Relaxed surfaces of TiVN2 (R-3m)

Miller indices refer to the conventional cell with roughly a = 3.0 Å, c = 14.5 Å. A slab's termination, or an adsorbate's site, needn't be the most stable one. Unless it was free, the lattice is the bulk crystal's, which may come from another functional.

A (10-14) slab with H added as an adsorbate (1 H, 40 N, 20 Ti and 20 V atoms, net moment 0.7 μB), relaxed in RPBE with the first 48 atoms held:
81
Lattice="6.6815 0 0 -1.2269 10.6473 0 0 0 23.3324" pbc="T T F"
N 0.623 4.687 6.047
N 3.35 10.011 6.047
N 5.988 1.997 6.125
N 3.296 3.362 6.137
N 2.034 7.321 6.125
N -0.658 8.686 6.137
N 1.91 0.707 6.193
N 4.637 6.031 6.193
Ti 3.954 1.347 6.291
Ti 5.337 4.006 6.303
Ti 0 6.671 6.291
Ti 1.383 9.329 6.303
V 1.279 2.772 6.394
V 2.553 5.294 6.39
V 4.007 8.095 6.394
V 5.28 10.618 6.39
V 0.739 4.721 8.208
V 3.466 10.045 8.208
N 6.639 0.019 8.338
Ti 1.929 0.699 8.309
N 3.941 1.341 8.298
V 5.941 1.953 8.28
N 1.259 2.702 8.328
Ti 3.3 3.351 8.325
N 5.361 4.01 8.286
N 2.685 5.342 8.338
Ti 4.656 6.023 8.309
N -0.013 6.664 8.298
V 1.987 7.277 8.28
N 3.986 8.026 8.328
Ti -0.655 8.675 8.325
N 1.407 9.333 8.286
Ti 6.585 0.036 10.416
V 3.884 1.313 10.435
N 5.9 2.047 10.402
Ti 1.267 2.698 10.416
N 3.316 3.348 10.43
V 5.332 4.082 10.397
N 0.642 4.695 10.363
Ti 2.631 5.359 10.416
V -0.07 6.637 10.435
N 1.946 7.37 10.402
Ti 3.995 8.021 10.416
N -0.639 8.672 10.43
V 1.378 9.406 10.397
N 3.369 10.018 10.363
N 1.893 0.7 10.469
N 4.62 6.024 10.469
V -0.629 8.734 12.371
N 6.55 0.015 12.514
N 3.863 1.377 12.541
Ti 5.928 2.019 12.511
N 1.284 2.691 12.507
V 3.295 3.443 12.542
N 5.288 4.036 12.526
Ti 0.594 4.708 12.519
N 2.58 5.376 12.493
Ti 1.969 7.376 12.512
N 4.035 8.007 12.524
N 1.334 9.371 12.539
Ti 3.35 9.999 12.535
V 1.81 0.65 12.622
V 4.54 5.97 12.613
N -0.093 6.711 12.555
V 1.261 2.603 14.435
V 2.712 5.424 14.438
V 6.635 0.144 14.467
Ti 3.876 1.386 14.52
Ti 5.261 4.031 14.534
Ti -0.036 6.671 14.543
V 3.916 7.926 14.456
N 0.625 4.688 14.64
Ti 1.37 9.382 14.558
N 5.925 2.024 14.699
N 3.225 3.389 14.701
N 1.978 7.343 14.705
N 3.359 9.994 14.682
N 1.909 0.7 14.785
N 4.648 6.025 14.773
N -0.723 8.712 15.165
H -0.854 8.771 16.188

A (10-14) slab with H added as an adsorbate (1 H, 40 N, 20 Ti and 20 V atoms, net moment 0.2 μB), relaxed in RPBE with the first 48 atoms held:
81
Lattice="6.6815 0 0 -1.2269 10.6473 0 0 0 23.3324" pbc="T T F"
N 0.623 4.687 6.047
N 3.35 10.011 6.047
N 5.988 1.997 6.125
N 3.296 3.362 6.137
N 2.034 7.321 6.125
N -0.658 8.686 6.137
N 1.91 0.707 6.193
N 4.637 6.031 6.193
Ti 3.954 1.347 6.291
Ti 5.337 4.006 6.303
Ti 0 6.671 6.291
Ti 1.383 9.329 6.303
V 1.279 2.772 6.394
V 2.553 5.294 6.39
V 4.007 8.095 6.394
V 5.28 10.618 6.39
V 0.739 4.721 8.208
V 3.466 10.045 8.208
N 6.639 0.019 8.338
Ti 1.929 0.699 8.309
N 3.941 1.341 8.298
V 5.941 1.953 8.28
N 1.259 2.702 8.328
Ti 3.3 3.351 8.325
N 5.361 4.01 8.286
N 2.685 5.342 8.338
Ti 4.656 6.023 8.309
N -0.013 6.664 8.298
V 1.987 7.277 8.28
N 3.986 8.026 8.328
Ti -0.655 8.675 8.325
N 1.407 9.333 8.286
Ti 6.585 0.036 10.416
V 3.884 1.313 10.435
N 5.9 2.047 10.402
Ti 1.267 2.698 10.416
N 3.316 3.348 10.43
V 5.332 4.082 10.397
N 0.642 4.695 10.363
Ti 2.631 5.359 10.416
V -0.07 6.637 10.435
N 1.946 7.37 10.402
Ti 3.995 8.021 10.416
N -0.639 8.672 10.43
V 1.378 9.406 10.397
N 3.369 10.018 10.363
N 1.893 0.7 10.469
N 4.62 6.024 10.469
N 6.533 0.053 12.491
Ti 5.94 2.005 12.527
N 1.278 2.688 12.507
N 5.278 4.048 12.539
Ti 0.609 4.69 12.523
N 2.58 5.374 12.493
N -0.098 6.714 12.549
Ti 1.967 7.365 12.509
N 3.997 8.023 12.5
N 1.317 9.379 12.545
Ti 3.371 10.029 12.547
V 1.77 0.668 12.63
N 3.861 1.38 12.551
V 3.27 3.435 12.55
V 4.519 6.019 12.63
V -0.715 8.794 12.569
V 1.273 2.636 14.448
V 2.712 5.413 14.441
V 3.993 7.944 14.441
Ti 3.857 1.387 14.534
Ti 5.268 4.039 14.538
Ti -0.081 6.716 14.528
V 0.007 0.078 14.598
N 0.63 4.687 14.634
Ti 1.314 9.367 14.553
N 3.313 9.995 14.619
N 5.915 2.063 14.654
N 3.235 3.402 14.708
N 1.966 7.348 14.687
N -0.722 8.698 14.696
N 1.923 0.71 14.771
N 4.64 6.024 14.782
H 6.611 0.096 16.277

A (10-14) slab with H added as an adsorbate (1 H, 40 N, 20 Ti and 20 V atoms), relaxed in RPBE with the first 48 atoms held:
81
Lattice="6.6815 0 0 -1.2269 10.6473 0 0 0 23.3324" pbc="T T F"
N 0.623 4.687 6.047
N 3.35 10.011 6.047
N 5.988 1.997 6.125
N 3.296 3.362 6.137
N 2.034 7.321 6.125
N -0.658 8.686 6.137
N 1.91 0.707 6.193
N 4.637 6.031 6.193
Ti 3.954 1.347 6.291
Ti 5.337 4.006 6.303
Ti 0 6.671 6.291
Ti 1.383 9.329 6.303
V 1.279 2.772 6.394
V 2.553 5.294 6.39
V 4.007 8.095 6.394
V 5.28 10.618 6.39
V 0.739 4.721 8.208
V 3.466 10.045 8.208
N 6.639 0.019 8.338
Ti 1.929 0.699 8.309
N 3.941 1.341 8.298
V 5.941 1.953 8.28
N 1.259 2.702 8.328
Ti 3.3 3.351 8.325
N 5.361 4.01 8.286
N 2.685 5.342 8.338
Ti 4.656 6.023 8.309
N -0.013 6.664 8.298
V 1.987 7.277 8.28
N 3.986 8.026 8.328
Ti -0.655 8.675 8.325
N 1.407 9.333 8.286
Ti 6.585 0.036 10.416
V 3.884 1.313 10.435
N 5.9 2.047 10.402
Ti 1.267 2.698 10.416
N 3.316 3.348 10.43
V 5.332 4.082 10.397
N 0.642 4.695 10.363
Ti 2.631 5.359 10.416
V -0.07 6.637 10.435
N 1.946 7.37 10.402
Ti 3.995 8.021 10.416
N -0.639 8.672 10.43
V 1.378 9.406 10.397
N 3.369 10.018 10.363
N 1.893 0.7 10.469
N 4.62 6.024 10.469
N 6.531 0.061 12.495
N 3.852 1.39 12.546
Ti 5.9 2.075 12.521
N 1.281 2.696 12.51
V 3.336 3.459 12.549
N 5.282 4.049 12.52
Ti 0.549 4.68 12.543
N 2.573 5.364 12.496
N -0.096 6.706 12.548
Ti 1.972 7.362 12.51
N 4.011 8.008 12.504
V -0.668 8.761 12.546
N 1.326 9.376 12.535
Ti 3.334 10.024 12.524
V 1.796 0.674 12.624
V 4.542 5.951 12.625
V -0.005 0.083 14.439
V 1.237 2.609 14.44
V 2.718 5.421 14.442
V 3.962 7.949 14.433
Ti 3.89 1.396 14.532
Ti -0.069 6.725 14.536
Ti 1.322 9.374 14.541
N 0.638 4.687 14.612
N 3.357 10.006 14.635
N 5.93 2.008 14.669
N 3.233 3.395 14.666
N 1.966 7.355 14.691
N -0.722 8.721 14.698
N 1.919 0.705 14.775
Ti 5.274 4.056 14.803
N 4.643 6.044 14.755
H 5.313 4.016 16.557

A (10-14) slab (40 N, 20 Ti and 20 V atoms), relaxed in RPBE with the first 48 atoms held:
80
Lattice="6.6815 0 0 -1.2269 10.6473 0 0 0 23.3324" pbc="T T F"
N 0.623 4.687 6.047
N 3.35 10.011 6.047
N 5.988 1.997 6.125
N 3.296 3.362 6.137
N 2.034 7.321 6.125
N -0.658 8.686 6.137
N 1.91 0.707 6.193
N 4.637 6.031 6.193
Ti 3.954 1.347 6.291
Ti 5.337 4.006 6.303
Ti 0 6.671 6.291
Ti 1.383 9.329 6.303
V 1.279 2.772 6.394
V 2.553 5.294 6.39
V 4.007 8.095 6.394
V 5.28 10.618 6.39
V 0.739 4.721 8.208
V 3.466 10.045 8.208
N 6.639 0.019 8.338
Ti 1.929 0.699 8.309
N 3.941 1.341 8.298
V 5.941 1.953 8.28
N 1.259 2.702 8.328
Ti 3.3 3.351 8.325
N 5.361 4.01 8.286
N 2.685 5.342 8.338
Ti 4.656 6.023 8.309
N -0.013 6.664 8.298
V 1.987 7.277 8.28
N 3.986 8.026 8.328
Ti -0.655 8.675 8.325
N 1.407 9.333 8.286
Ti 6.585 0.036 10.416
V 3.884 1.313 10.435
N 5.9 2.047 10.402
Ti 1.267 2.698 10.416
N 3.316 3.348 10.43
V 5.332 4.082 10.397
N 0.642 4.695 10.363
Ti 2.631 5.359 10.416
V -0.07 6.637 10.435
N 1.946 7.37 10.402
Ti 3.995 8.021 10.416
N -0.639 8.672 10.43
V 1.378 9.406 10.397
N 3.369 10.018 10.363
N 1.893 0.7 10.469
N 4.62 6.024 10.469
N 6.534 0.05 12.495
N 3.855 1.386 12.547
Ti 5.917 2.043 12.509
N 1.277 2.694 12.504
V 3.279 3.439 12.548
N 5.274 4.054 12.534
Ti 0.602 4.697 12.526
N 2.578 5.374 12.495
N -0.099 6.709 12.547
Ti 1.964 7.367 12.508
N 4.004 8.017 12.505
V -0.676 8.76 12.547
N 1.321 9.376 12.535
Ti 3.33 10.02 12.526
V 1.801 0.674 12.624
V 4.526 5.997 12.625
V 6.666 0.104 14.442
V 1.254 2.617 14.437
V 2.713 5.426 14.443
V 3.981 7.942 14.438
Ti 3.881 1.394 14.529
Ti 5.266 4.052 14.541
Ti -0.073 6.716 14.529
Ti 1.31 9.375 14.542
N 0.624 4.688 14.631
N 3.353 10.012 14.632
N 5.921 2.033 14.697
N 3.228 3.398 14.703
N 1.967 7.357 14.696
N -0.726 8.722 14.702
N 1.914 0.708 14.786
N 4.642 6.031 14.787
